Relaxed structures from a DFT study of RuCp2 adsorbed on bare bixbyite Y2O3(111)

They can include metastable forms and reference structures, such as a clean host or a free molecule. Learned potentials proposed many of the starting structures, and made any amorphous part.

A slab (C10H10O72RuY48), relaxed in r2SCAN+rVV10 with the first 40 atoms held:
141
Lattice="14.9658 0 0 -7.4829 12.9608 0 0 0 29" pbc="T T F"
O -0.028 6.558 5
O -1.793 9.699 5
O 1.81 9.658 5.001
O 3.585 6.307 5.317
O -3.818 6.697 5.316
O 0.222 12.912 5.317
O 9.199 3.11 5.449
O 7.665 6.412 5.45
O 10.955 0.029 5.457
O 5.573 3.434 5.451
O 2.027 3.454 5.459
O 9.457 9.473 5.458
Y 7.277 2.026 5.811
Y 9.565 5.29 5.811
Y 5.596 5.64 5.811
Y -0.003 8.639 5.75
Y -1.866 5.791 5.893
Y 3.393 8.45 5.894
Y -1.538 11.675 5.894
Y 11.103 2.109 6.04
Y 3.754 2.286 6.041
Y 1.62 5.535 6.039
Y 7.582 8.562 6.041
Y -3.504 8.785 6.039
Y 1.873 11.597 6.039
Y 0.318 2.337 6.259
Y -5.621 11.512 6.259
Y 5.294 12.068 6.259
O 1.976 0.774 6.368
O 13.301 1.325 6.368
O 7.161 10.857 6.368
O 5.379 0.816 6.641
O 11.563 4.25 6.64
O 5.496 7.889 6.642
O -0.355 4.382 6.806
O 3.86 10.463 6.805
O -3.515 11.072 6.805
O -1.696 7.598 7.076
O 1.743 7.694 7.076
O -0.058 10.624 7.076
O 7.554 2.278 7.979
O 5.677 5.272 7.978
O 9.204 5.394 7.975
O 10.995 1.897 8.215
O 3.626 2.485 8.213
O 7.815 8.575 8.213
O 0.289 2.109 8.438
O 2.01 5.126 8.356
O -4.049 8.657 8.355
O -5.804 11.651 8.439
O 2.03 12.131 8.363
O 5.504 12.155 8.442
Y 2.135 0.875 8.828
Y 5.578 1.339 8.807
Y 13.132 1.412 8.834
Y 11.013 4.168 8.814
Y 5.851 7.457 8.807
Y 7.173 10.668 8.842
Y -0.002 4.317 9.014
Y 7.48 4.317 9.012
Y -3.738 10.797 9.017
Y 3.737 10.798 9.02
Y 9.11 1.179 9.226
Y 3.949 4.477 9.224
Y 1.826 7.225 9.197
Y 9.386 7.296 9.216
Y -2.143 7.761 9.207
Y 0.296 10.924 9.206
O -0.287 6.52 9.581
O 1.968 9.442 9.603
O -1.691 9.956 9.609
O -2.012 3.508 9.679
O 5.445 9.462 9.686
O -3.441 12.949 9.674
O 7.139 0.062 9.825
O 11.327 6.155 9.827
O 3.964 6.741 9.822
O 5.753 3.235 10.057
O 9.279 3.365 10.058
O 7.4 6.35 10.052
O 13.214 0.945 10.963
O 1.686 1.041 10.956
O 7.539 10.967 10.972
O 0.344 4.252 11.228
O -3.979 10.539 11.226
O 3.619 11.133 11.235
O 9.461 0.749 11.398
O 3.396 4.389 11.395
O 9.559 7.827 11.364
O -1.968 7.851 11.598
O 1.657 7.311 11.674
O 0.305 10.735 11.695
Y -0.328 6.302 11.759
Y 2.179 9.531 11.78
Y -1.891 10.071 11.812
Y 7.374 0.072 11.995
Y -1.631 3.11 11.995
Y 11.208 6.397 12.024
Y 3.856 6.53 11.992
Y 5.61 9.999 12.003
Y -3.984 12.823 11.976
Y 11.565 0.188 12.141
Y 1.856 2.848 12.136
Y 9.036 9.91 12.15
Y 9.364 3.004 12.222
Y 5.395 3.35 12.222
Y 7.685 6.612 12.212
Y 7.481 12.958 12.282
O 7.295 2.226 12.595
O -2.036 5.192 12.587
O 9.387 5.214 12.604
O 5.761 5.528 12.591
O 4.005 8.609 12.588
O -1.989 12.132 12.593
O 3.809 1.945 12.721
O 11.372 2.331 12.729
O 7.263 8.684 12.752
O 0.02 2.081 13.038
O -5.688 11.912 13.048
O 5.667 11.941 13.043
H -4.257 10.7 14.455
H 9.224 8.437 14.598
C -4.658 8.493 14.629
C -3.868 9.694 14.569
C -2.487 9.312 14.698
H -1.655 10.004 14.737
C -3.764 7.377 14.795
C -2.426 7.886 14.842
H 10.911 6.338 14.897
H -1.537 7.284 14.955
Ru -3.571 8.724 16.485
H -4.515 11.046 17.966
H 8.956 8.807 18.077
C -4.145 10.044 18.117
C -4.936 8.857 18.175
C -2.776 9.668 18.278
H -1.932 10.34 18.278
C -4.057 7.749 18.371
C -2.722 8.25 18.436
H 10.615 6.713 18.451
H -1.83 7.66 18.58

A slab (C10H10O72RuY48), relaxed in r2SCAN+rVV10 with the first 40 atoms held:
141
Lattice="14.9658 0 0 -7.4829 12.9608 0 0 0 29" pbc="T T F"
O -0.028 6.558 5
O -1.793 9.699 5
O 1.81 9.658 5.001
O 3.585 6.307 5.317
O -3.818 6.697 5.316
O 0.222 12.912 5.317
O 9.199 3.11 5.449
O 7.665 6.412 5.45
O 10.955 0.029 5.457
O 5.573 3.434 5.451
O 2.027 3.454 5.459
O 9.457 9.473 5.458
Y 7.277 2.026 5.811
Y 9.565 5.29 5.811
Y 5.596 5.64 5.811
Y -0.003 8.639 5.75
Y -1.866 5.791 5.893
Y 3.393 8.45 5.894
Y -1.538 11.675 5.894
Y 11.103 2.109 6.04
Y 3.754 2.286 6.041
Y 1.62 5.535 6.039
Y 7.582 8.562 6.041
Y -3.504 8.785 6.039
Y 1.873 11.597 6.039
Y 0.318 2.337 6.259
Y -5.621 11.512 6.259
Y 5.294 12.068 6.259
O 1.976 0.774 6.368
O 13.301 1.325 6.368
O 7.161 10.857 6.368
O 5.379 0.816 6.641
O 11.563 4.25 6.64
O 5.496 7.889 6.642
O -0.355 4.382 6.806
O 3.86 10.463 6.805
O -3.515 11.072 6.805
O -1.696 7.598 7.076
O 1.743 7.694 7.076
O -0.058 10.624 7.076
O 7.554 2.278 7.979
O 5.676 5.272 7.978
O 9.204 5.394 7.975
O 10.994 1.898 8.215
O 3.626 2.485 8.213
O 7.815 8.575 8.213
O 0.288 2.109 8.437
O 2.009 5.127 8.357
O -4.049 8.658 8.355
O -5.804 11.651 8.439
O 2.03 12.132 8.362
O 5.503 12.155 8.442
Y 2.134 0.875 8.828
Y 5.578 1.34 8.807
Y 13.132 1.412 8.834
Y 11.012 4.168 8.815
Y 5.85 7.457 8.807
Y 7.173 10.668 8.842
Y -0.003 4.317 9.014
Y 7.479 4.317 9.013
Y -3.738 10.797 9.017
Y 3.736 10.799 9.02
Y 9.109 1.179 9.226
Y 3.948 4.477 9.224
Y 1.825 7.226 9.197
Y 9.385 7.296 9.216
Y -2.144 7.762 9.207
Y 0.295 10.924 9.206
O -0.288 6.52 9.582
O 1.967 9.443 9.602
O -1.692 9.956 9.61
O -2.013 3.509 9.679
O 5.444 9.462 9.685
O -3.442 12.95 9.674
O 7.138 0.062 9.825
O 11.326 6.155 9.829
O 3.963 6.741 9.822
O 5.752 3.235 10.057
O 9.278 3.365 10.058
O 7.4 6.35 10.051
O 13.213 0.946 10.963
O 1.685 1.042 10.956
O 7.537 10.969 10.971
O 0.343 4.253 11.228
O -3.98 10.54 11.226
O 3.618 11.134 11.235
O 9.46 0.75 11.398
O 3.395 4.389 11.395
O 9.558 7.827 11.364
O -1.969 7.852 11.6
O 1.656 7.312 11.674
O 0.304 10.735 11.696
Y -0.329 6.303 11.759
Y 2.178 9.531 11.78
Y -1.892 10.072 11.813
Y 7.373 0.073 11.995
Y -1.632 3.111 11.996
Y 11.206 6.399 12.026
Y 3.855 6.531 11.992
Y 5.608 10 12.002
Y -3.985 12.824 11.976
Y 11.564 0.189 12.142
Y 1.855 2.849 12.136
Y 9.035 9.911 12.148
Y 9.363 3.005 12.222
Y 5.394 3.351 12.222
Y 7.683 6.613 12.212
Y 7.479 12.959 12.282
O 7.294 2.227 12.595
O -2.037 5.193 12.588
O 9.385 5.215 12.604
O 5.759 5.529 12.591
O 4.003 8.61 12.587
O -1.99 12.133 12.592
O 3.807 1.945 12.722
O 11.371 2.332 12.729
O 7.26 8.685 12.749
O 0.018 2.082 13.038
O -5.69 11.914 13.046
O 5.665 11.942 13.043
H -4.278 10.726 14.449
C -4.694 8.523 14.631
H 9.188 8.475 14.6
C -3.896 9.718 14.568
C -2.518 9.326 14.699
H -1.682 10.014 14.737
C -3.808 7.4 14.801
C -2.466 7.901 14.849
H 10.859 6.365 14.906
H -1.582 7.293 14.964
Ru -3.608 8.755 16.487
H -4.544 11.093 17.946
H 8.916 8.864 18.073
C -4.179 10.091 18.107
C -4.977 8.908 18.172
C -2.813 9.71 18.274
H -1.966 10.377 18.271
C -4.104 7.797 18.38
C -2.765 8.292 18.444
H 10.563 6.765 18.468
H -1.877 7.7 18.596

A slab (C10H10O72RuY48), relaxed in r2SCAN+rVV10 with the first 40 atoms held:
141
Lattice="14.9658 0 0 -7.4829 12.9608 0 0 0 29" pbc="T T F"
O -0.028 6.558 5
O -1.793 9.699 5
O 1.81 9.658 5.001
O 3.585 6.307 5.317
O -3.818 6.697 5.316
O 0.222 12.912 5.317
O 9.199 3.11 5.449
O 7.665 6.412 5.45
O 10.955 0.029 5.457
O 5.573 3.434 5.451
O 2.027 3.454 5.459
O 9.457 9.473 5.458
Y 7.277 2.026 5.811
Y 9.565 5.29 5.811
Y 5.596 5.64 5.811
Y -0.003 8.639 5.75
Y -1.866 5.791 5.893
Y 3.393 8.45 5.894
Y -1.538 11.675 5.894
Y 11.103 2.109 6.04
Y 3.754 2.286 6.041
Y 1.62 5.535 6.039
Y 7.582 8.562 6.041
Y -3.504 8.785 6.039
Y 1.873 11.597 6.039
Y 0.318 2.337 6.259
Y -5.621 11.512 6.259
Y 5.294 12.068 6.259
O 1.976 0.774 6.368
O 13.301 1.325 6.368
O 7.161 10.857 6.368
O 5.379 0.816 6.641
O 11.563 4.25 6.64
O 5.496 7.889 6.642
O -0.355 4.382 6.806
O 3.86 10.463 6.805
O -3.515 11.072 6.805
O -1.696 7.598 7.076
O 1.743 7.694 7.076
O -0.058 10.624 7.076
O 7.556 2.278 7.978
O 5.686 5.272 7.975
O 9.207 5.399 7.976
O 10.996 1.897 8.213
O 3.626 2.48 8.213
O 7.818 8.576 8.213
O 0.29 2.112 8.441
O 2.003 5.126 8.359
O -4.047 8.655 8.358
O -5.804 11.65 8.441
O 2.033 12.137 8.357
O 5.505 12.157 8.439
Y 2.134 0.877 8.838
Y 5.577 1.336 8.809
Y 13.136 1.412 8.83
Y 11.012 4.159 8.806
Y 5.848 7.454 8.809
Y 7.169 10.668 8.836
Y -0.005 4.329 9.026
Y 7.48 4.317 9.016
Y -3.745 10.797 9.017
Y 3.738 10.798 9.017
Y 9.109 1.18 9.224
Y 3.949 4.476 9.213
Y 1.821 7.224 9.211
Y 9.381 7.3 9.216
Y -2.134 7.756 9.204
Y 0.307 10.928 9.198
O -0.303 6.521 9.617
O 1.973 9.451 9.586
O -1.686 9.948 9.599
O -2.014 3.505 9.677
O 5.444 9.462 9.682
O -3.441 12.943 9.68
O 7.142 0.061 9.823
O 11.328 6.153 9.811
O 3.97 6.733 9.817
O 5.76 3.231 10.053
O 9.284 3.364 10.058
O 7.407 6.355 10.053
O 13.217 0.942 10.961
O 1.688 1.038 10.968
O 7.53 10.973 10.965
O 0.348 4.257 11.245
O -3.978 10.526 11.232
O 3.62 11.128 11.233
O 9.465 0.747 11.395
O 3.404 4.369 11.367
O 9.573 7.822 11.387
O 1.666 7.328 11.599
O -1.993 7.862 11.671
O 0.314 10.737 11.677
Y -0.322 6.302 11.828
Y 2.177 9.52 11.769
Y -1.87 10.088 11.775
Y 7.378 0.074 11.994
Y -1.627 3.098 11.984
Y 11.191 6.35 11.976
Y 3.858 6.511 11.996
Y 5.596 9.995 12
Y -3.987 12.81 11.996
Y 11.566 0.183 12.139
Y 9.011 9.921 12.142
Y 1.873 2.849 12.151
Y 9.365 2.994 12.223
Y 5.395 3.345 12.219
Y 7.68 6.61 12.218
Y 7.48 12.958 12.286
O 7.297 2.222 12.592
O -2.062 5.17 12.563
O 9.381 5.203 12.592
O 5.763 5.522 12.576
O 3.995 8.599 12.603
O -1.98 12.123 12.581
O 3.817 1.933 12.72
O 11.377 2.325 12.731
O 7.251 8.684 12.726
H 1.664 5.368 13.031
O -5.699 11.896 13.041
O 5.665 11.937 13.04
O 0.018 2.078 13.053
H -1.5 7.641 13.867
C 1.814 5.379 14.103
H 3.005 7.284 14.441
H 0.796 3.486 14.769
C 2.559 6.374 14.832
C -1.235 7.389 14.888
C 1.395 4.357 15.019
H -2.217 5.402 15.146
C -1.664 6.217 15.587
Ru 0.517 6.274 15.59
H -0.049 9.166 15.577
C -0.494 8.207 15.796
C 2.593 5.956 16.195
C 1.878 4.726 16.309
C -1.192 6.319 16.929
H 3.071 6.489 17.002
C -0.468 7.544 17.058
H 1.717 4.171 17.22
H -1.342 5.589 17.709
H 0.018 7.903 17.952

A slab (C10H10O72RuY48), relaxed in r2SCAN+rVV10 with the first 40 atoms held:
141
Lattice="14.9658 0 0 -7.4829 12.9608 0 0 0 29" pbc="T T F"
O -0.028 6.558 5
O -1.793 9.699 5
O 1.81 9.658 5.001
O 3.585 6.307 5.317
O -3.818 6.697 5.316
O 0.222 12.912 5.317
O 9.199 3.11 5.449
O 7.665 6.412 5.45
O 10.955 0.029 5.457
O 5.573 3.434 5.451
O 2.027 3.454 5.459
O 9.457 9.473 5.458
Y 7.277 2.026 5.811
Y 9.565 5.29 5.811
Y 5.596 5.64 5.811
Y -0.003 8.639 5.75
Y -1.866 5.791 5.893
Y 3.393 8.45 5.894
Y -1.538 11.675 5.894
Y 11.103 2.109 6.04
Y 3.754 2.286 6.041
Y 1.62 5.535 6.039
Y 7.582 8.562 6.041
Y -3.504 8.785 6.039
Y 1.873 11.597 6.039
Y 0.318 2.337 6.259
Y -5.621 11.512 6.259
Y 5.294 12.068 6.259
O 1.976 0.774 6.368
O 13.301 1.325 6.368
O 7.161 10.857 6.368
O 5.379 0.816 6.641
O 11.563 4.25 6.64
O 5.496 7.889 6.642
O -0.355 4.382 6.806
O 3.86 10.463 6.805
O -3.515 11.072 6.805
O -1.696 7.598 7.076
O 1.743 7.694 7.076
O -0.058 10.624 7.076
O 7.551 2.282 7.976
O 5.674 5.272 7.978
O 9.202 5.395 7.974
O 10.998 1.897 8.212
O 3.624 2.484 8.214
O 7.814 8.575 8.213
O 0.289 2.11 8.439
O 2.007 5.126 8.358
O -4.049 8.659 8.359
O -5.802 11.649 8.441
O 2.032 12.133 8.357
O 5.504 12.157 8.441
Y 2.134 0.874 8.831
Y 5.575 1.339 8.806
Y 13.134 1.413 8.835
Y 11.011 4.164 8.808
Y 5.848 7.457 8.809
Y 7.172 10.669 8.839
Y -0.004 4.32 9.017
Y 7.478 4.319 9.015
Y -3.736 10.795 9.026
Y 3.737 10.8 9.016
Y 9.111 1.182 9.215
Y 3.947 4.476 9.224
Y 1.824 7.225 9.198
Y 9.381 7.297 9.213
Y -2.141 7.767 9.211
Y 0.298 10.926 9.204
O -0.289 6.522 9.586
O 1.971 9.442 9.599
O -1.687 9.958 9.618
O -2.014 3.51 9.682
O 5.443 9.464 9.681
O -3.444 12.947 9.678
O 7.144 0.067 9.811
O 11.326 6.151 9.817
O 3.962 6.74 9.823
O 5.75 3.233 10.059
O 9.279 3.363 10.052
O 7.398 6.351 10.052
O 13.217 0.948 10.964
O 1.686 1.038 10.96
O 7.534 10.974 10.968
O 0.34 4.257 11.233
O -3.973 10.526 11.245
O 3.619 11.137 11.232
O 9.468 0.755 11.386
O 3.394 4.385 11.395
O 9.56 7.822 11.365
O -1.974 7.849 11.6
O 1.655 7.314 11.675
O 0.319 10.75 11.675
Y -0.331 6.31 11.768
Y 2.185 9.531 11.775
Y -1.866 10.084 11.829
Y 7.384 0.089 11.976
Y -1.629 3.111 11.999
Y 11.189 6.359 11.996
Y 3.853 6.529 11.994
Y 5.601 10.003 11.996
Y -3.991 12.816 11.984
Y 11.565 0.191 12.141
Y 1.854 2.848 12.139
Y 9.364 3 12.218
Y 5.39 3.348 12.223
Y 7.677 6.611 12.218
Y 9.011 9.908 12.153
Y 14.961 -0.001 12.285
O 7.294 2.23 12.592
O -2.039 5.195 12.601
O 9.379 5.203 12.575
O 5.755 5.524 12.591
O 4.003 8.609 12.582
O -1.978 12.157 12.562
O 3.804 1.941 12.731
O 11.373 2.334 12.725
O 7.246 8.683 12.72
O 0.019 2.081 13.04
H -3.675 8.826 13.029
O 5.665 11.943 13.041
O -5.697 11.902 13.053
H -0.118 10.407 13.886
C -3.748 8.691 14.101
H -2.688 6.713 14.45
C -3.259 7.552 14.835
H -4.886 10.52 14.759
C -0.482 10.319 14.903
C -4.431 9.566 15.012
H -1.711 12.17 15.119
H 0.448 8.41 15.63
Ru -2.335 9.373 15.596
C -1.289 11.289 15.579
C -0.16 9.28 15.83
C -3.647 7.733 16.196
C -4.359 8.965 16.303
C -1.455 10.849 16.925
H -3.427 7.054 17.004
C -0.762 9.609 17.081
H -4.767 9.383 17.21
H -2.019 11.358 17.691
H -0.706 9.021 17.984
